Relaxed surfaces of Ga2Sn2O7 (I4/m)

Miller indices refer to the conventional cell with roughly a = 18.6 Å, c = 3.1 Å. A slab's termination, or an adsorbate's site, needn't be the most stable one. Unless it was free, the lattice is the bulk crystal's, which may come from another functional.

A (110) slab (8 Ga, 28 O and 8 Sn atoms), relaxed in r2SCAN:
44
Lattice="3.1482 0 0 1.5741 13.0643 0 0 0 26.1698" pbc="T T F"
O 1.574 7.502 7.307
O 3.148 2.682 7.644
Ga 1.574 9.165 7.882
O 3.148 10.142 7.856
O 1.574 5.222 8.033
Ga 3.148 6.311 7.98
Sn 1.574 3.262 8.671
O 1.574 12.075 9.509
O 3.148 7.1 9.724
O 1.574 1.412 9.761
O 1.574 9.416 9.903
Sn 3.148 10.839 9.872
O 3.148 3.772 10.061
Ga 3.148 0.734 10.293
Sn 1.574 7.494 10.996
O 1.574 5.616 11.767
O 3.148 11.294 11.787
Sn 3.148 4.279 12.004
O 3.148 8.163 12.122
O 3.148 0.566 12.157
O 1.574 3.036 12.437
Ga 1.574 11.733 12.89
Ga 1.574 1.331 13.28
O 1.574 10.028 13.732
O 3.148 4.901 14.047
O 3.148 12.498 14.012
Sn 3.148 8.785 14.166
O 3.148 1.77 14.383
O 1.574 7.448 14.403
Sn 1.574 5.571 15.174
Ga 3.148 12.33 15.876
O 3.148 9.292 16.109
Sn 3.148 2.225 16.298
O 1.574 3.648 16.267
O 3.148 5.964 16.446
O 1.574 11.652 16.409
O 1.574 0.989 16.661
Sn 1.574 9.802 17.499
O 1.574 7.842 18.136
Ga 3.148 6.753 18.189
O 3.148 2.923 18.314
Ga 1.574 3.9 18.288
O 3.148 10.382 18.525
O 1.574 5.563 18.863

A (130) slab (16 Ga, 56 O and 16 Sn atoms), relaxed in r2SCAN:
88
Lattice="3.1482 0 0 1.5741 29.2126 0 0 0 25.8266" pbc="T T F"
O 3.148 21.105 7.146
O 3.148 10.472 7.207
O 1.574 2.292 7.74
O 1.574 5.767 7.665
O 3.148 27.863 7.709
Ga 1.574 21.143 7.953
Ga 1.574 3.944 8.325
O 1.574 8.239 8.282
Sn 3.148 6.933 8.383
Sn 1.574 10.398 8.388
O 1.574 12.624 8.479
O 1.574 25.268 8.496
Sn 1.574 27.366 8.791
Ga 3.148 24.214 8.884
O 1.574 22.838 8.956
Ga 1.574 1.071 9.078
Sn 3.148 13.733 9.107
O 1.574 15.116 9.184
O 3.148 4.326 9.276
O 1.574 19.673 9.254
O 3.148 0.204 9.458
O 3.148 10.447 9.84
O 3.148 26.965 10.206
O 3.148 17.316 10.334
O 3.148 6.945 10.38
Ga 1.574 16.41 10.587
Sn 3.148 19.477 10.555
O 1.574 2.321 10.692
O 3.148 24.076 10.831
O 3.148 21.469 10.861
Ga 1.574 22.586 10.911
O 3.148 13.565 11.054
Sn 3.148 3.523 11.218
O 1.574 4.805 11.592
Ga 3.148 25.803 11.593
Sn 1.574 6.854 11.761
O 1.574 8.913 11.809
Sn 3.148 10.253 11.898
O 1.574 19.116 11.851
O 1.574 11.559 12.132
Ga 1.574 13.449 12.221
O 1.574 15.537 12.258
O 1.574 26.058 12.571
O 1.574 22.541 12.825
O 3.148 6.671 13.002
O 3.148 3.155 13.255
O 3.148 13.676 13.569
Ga 3.148 15.763 13.606
O 3.148 17.654 13.695
Sn 1.574 18.96 13.929
O 3.148 10.096 13.976
O 3.148 20.299 14.017
Sn 3.148 22.358 14.065
Ga 1.574 3.409 14.233
O 3.148 24.408 14.235
Sn 1.574 25.69 14.609
O 1.574 15.648 14.772
Ga 3.148 6.627 14.916
O 1.574 5.137 14.995
O 1.574 7.743 14.966
O 3.148 26.891 15.135
Ga 3.148 12.802 15.239
Sn 1.574 9.736 15.272
O 1.574 22.268 15.446
O 1.574 11.897 15.493
O 1.574 2.247 15.62
O 1.574 18.765 15.987
O 1.574 29.009 16.369
O 3.148 9.539 16.572
O 3.148 14.097 16.643
O 1.574 24.886 16.551
Sn 1.574 15.479 16.719
Ga 3.148 28.141 16.749
Ga 1.574 4.998 16.943
O 3.148 6.374 16.871
Sn 3.148 1.847 17.035
O 3.148 3.945 17.33
O 3.148 16.588 17.348
Sn 3.148 18.815 17.439
Sn 1.574 22.28 17.443
O 3.148 20.973 17.544
Ga 3.148 25.268 17.502
Ga 3.148 8.07 17.874
O 1.574 1.35 18.117
O 3.148 26.92 18.087
O 3.148 23.445 18.162
O 1.574 18.741 18.62
O 1.574 8.108 18.681

A (310) slab (16 Ga, 56 O and 16 Sn atoms), relaxed in r2SCAN:
88
Lattice="3.1482 0 0 1.5741 29.2126 0 0 0 27.6616" pbc="T T F"
O 1.574 18.622 7.005
O 1.574 14.723 7.391
O 1.574 9.79 7.556
Ga 3.148 8.929 8.037
Ga 3.148 14.221 8.072
Sn 3.148 18.062 8.08
O 3.148 7.173 8.221
O 3.148 12.292 8.17
Sn 1.574 11.335 9.036
O 3.148 24.599 9.056
O 1.574 17.191 9.151
Ga 1.574 6.384 9.336
O 3.148 19.771 9.382
O 3.148 10.051 9.711
O 3.148 5.419 9.863
O 3.148 14.772 9.924
Sn 1.574 25.064 10.174
O 1.574 7.864 10.547
Sn 1.574 20.433 10.517
O 1.574 2.934 10.552
O 1.574 12.503 10.622
Ga 1.574 15.901 10.599
O 3.148 21.53 11.24
O 3.148 26.074 11.19
Sn 3.148 3.889 11.254
Ga 3.148 13.374 11.407
O 3.148 16.798 11.405
Sn 3.148 8.76 11.532
O 1.574 23.731 11.683
O 1.574 19.174 12.028
O 1.574 14.555 12.117
O 1.574 4.917 12.307
O 1.574 9.825 12.286
Ga 3.148 22.983 12.546
O 3.148 12.206 12.919
Sn 3.148 18.087 12.888
O 3.148 2.616 13.011
O 3.148 7.349 13.004
Ga 3.148 26.175 13.032
O 1.574 27.038 13.442
O 1.574 22.24 13.741
O 1.574 0.343 13.849
Ga 1.574 2.271 13.812
Sn 1.574 6.251 13.814
Sn 1.574 11.276 13.848
Ga 1.574 15.256 13.849
O 1.574 17.185 13.813
O 3.148 24.5 13.921
O 3.148 19.702 14.219
Ga 1.574 20.565 14.63
O 3.148 5.322 14.743
O 3.148 10.178 14.658
O 3.148 14.911 14.65
Sn 1.574 28.653 14.773
Ga 1.574 23.757 15.115
O 1.574 7.703 15.376
O 1.574 12.611 15.355
O 1.574 2.973 15.545
O 3.148 27.566 15.634
O 3.148 23.01 15.979
Sn 3.148 8.768 16.13
O 3.148 0.73 16.257
Ga 3.148 4.154 16.254
Sn 3.148 13.638 16.408
O 1.574 25.21 16.422
O 1.574 20.666 16.471
O 1.574 5.025 17.04
Ga 1.574 1.626 17.063
O 1.574 9.664 17.115
O 1.574 14.594 17.109
Sn 3.148 26.307 17.145
Sn 3.148 21.676 17.487
O 3.148 2.755 17.738
O 3.148 12.109 17.799
O 3.148 7.476 17.95
Ga 1.574 11.143 18.325
O 1.574 26.969 18.28
O 1.574 0.337 18.511
Sn 1.574 6.192 18.626
O 1.574 22.141 18.605
O 3.148 10.355 19.441
O 3.148 5.236 19.491
Ga 3.148 3.307 19.59
Ga 3.148 8.599 19.624
Sn 1.574 28.678 19.582
O 1.574 7.737 20.105
O 1.574 2.804 20.271
O 3.148 28.118 20.657

A (100) slab (16 Ga, 56 O and 16 Sn atoms), relaxed in r2SCAN:
88
Lattice="3.1482 0 0 0 18.4757 0 0 0 33.4045" pbc="T T F"
O 1.574 13.708 7.034
O 0 7.052 7.147
Sn 0 14.431 8.01
Sn 1.574 6.914 8.349
O 1.574 15.677 8.719
O 0 3.475 8.812
O 1.574 8.963 8.971
Ga 1.574 3.18 9.605
O 0 6.458 9.657
Sn 0 9.995 9.807
O 0 13.471 9.777
O 1.574 11.248 10.134
O 1.574 1.388 10.308
Ga 1.574 16.364 10.44
O 0 17.309 10.555
Ga 1.574 13.104 10.862
O 1.574 4.399 11.14
Ga 0 5.675 11.416
Sn 0 0.742 11.466
O 0 9.221 11.628
O 1.574 14.947 11.695
O 1.574 6.771 11.964
O 0 12.736 12.196
O 0 2.474 12.479
O 1.574 18.443 12.552
Sn 1.574 8.548 12.815
Ga 1.574 3.503 12.928
Ga 0 14.654 13.091
O 0 4.886 13.309
O 1.574 10.503 13.506
Ga 0 11.489 13.587
O 0 16.412 13.809
O 0 7.987 14.022
O 1.574 14.069 14.085
Sn 1.574 17.594 14.42
Ga 0 6.184 14.609
O 1.574 2.863 14.744
O 0 0.33 14.976
O 0 12.096 15.331
O 1.574 6.126 15.589
Sn 0 2.195 15.85
Sn 1.574 13.308 15.961
O 1.574 16.792 16.317
O 0 14.406 16.626
O 0 4.07 16.778
O 1.574 1.683 17.088
Sn 1.574 5.168 17.443
Sn 0 16.28 17.555
O 1.574 12.35 17.816
O 0 6.379 18.074
O 0 18.146 18.428
O 1.574 15.612 18.66
Ga 0 12.292 18.795
Sn 1.574 0.882 18.984
O 1.574 4.406 19.32
O 0 10.489 19.383
O 0 2.063 19.596
Ga 0 6.987 19.818
O 1.574 7.972 19.898
O 0 13.59 20.096
Ga 0 3.821 20.313
Ga 1.574 14.973 20.476
Sn 1.574 9.928 20.589
O 1.574 0.032 20.852
O 0 16.002 20.926
O 0 5.739 21.208
O 1.574 11.705 21.441
O 1.574 3.528 21.71
O 0 9.255 21.777
Sn 0 17.734 21.939
Ga 0 12.801 21.989
O 1.574 14.077 22.264
Ga 1.574 5.372 22.543
O 0 1.167 22.85
Ga 1.574 2.112 22.964
O 1.574 17.088 23.097
O 1.574 7.228 23.271
O 0 5.004 23.627
Sn 0 8.481 23.598
O 0 12.018 23.748
Ga 1.574 15.296 23.8
O 1.574 9.512 24.433
O 0 15.001 24.593
O 1.574 2.799 24.686
Sn 1.574 11.561 25.056
Sn 0 4.045 25.395
O 0 11.423 26.258
O 1.574 4.768 26.371
